Relaxed surfaces of La4Pd2I3 (P-3m1)

Miller indices refer to the conventional cell with roughly a = 4.3 Å, c = 20.1 Å. A slab's termination, or an adsorbate's site, needn't be the most stable one. Unless it was free, the lattice is the bulk crystal's, which may come from another functional.

A (0001) slab (3 I, 4 La and 2 Pd atoms), relaxed in r2SCAN+rVV10:
9
Lattice="4.2794 0 0 -2.1397 3.7061 0 0 0 31.6401" pbc="T T F"
I 2.14 1.235 7.816
La 0 0 10.026
Pd 0 2.471 11.763
La 2.14 1.235 13.312
I 0 0 15.82
La 0 2.471 18.328
Pd 2.14 1.235 19.877
La 0 0 21.614
I 0 2.471 23.824

A (0001) slab with I beyond the crystal's formula (4 I, 4 La and 2 Pd atoms), relaxed in r2SCAN+rVV10:
10
Lattice="4.2794 0 0 -2.1397 3.7061 0 0 0 35.0274" pbc="T T F"
I 0 0 7.991
La 0 2.471 10.21
Pd 2.14 1.235 11.903
La 0 0 13.597
I 0 2.471 15.814
I 2.14 1.235 19.214
La 0 0 21.43
Pd 0 2.471 23.125
La 2.14 1.235 24.817
I 0 0 27.037
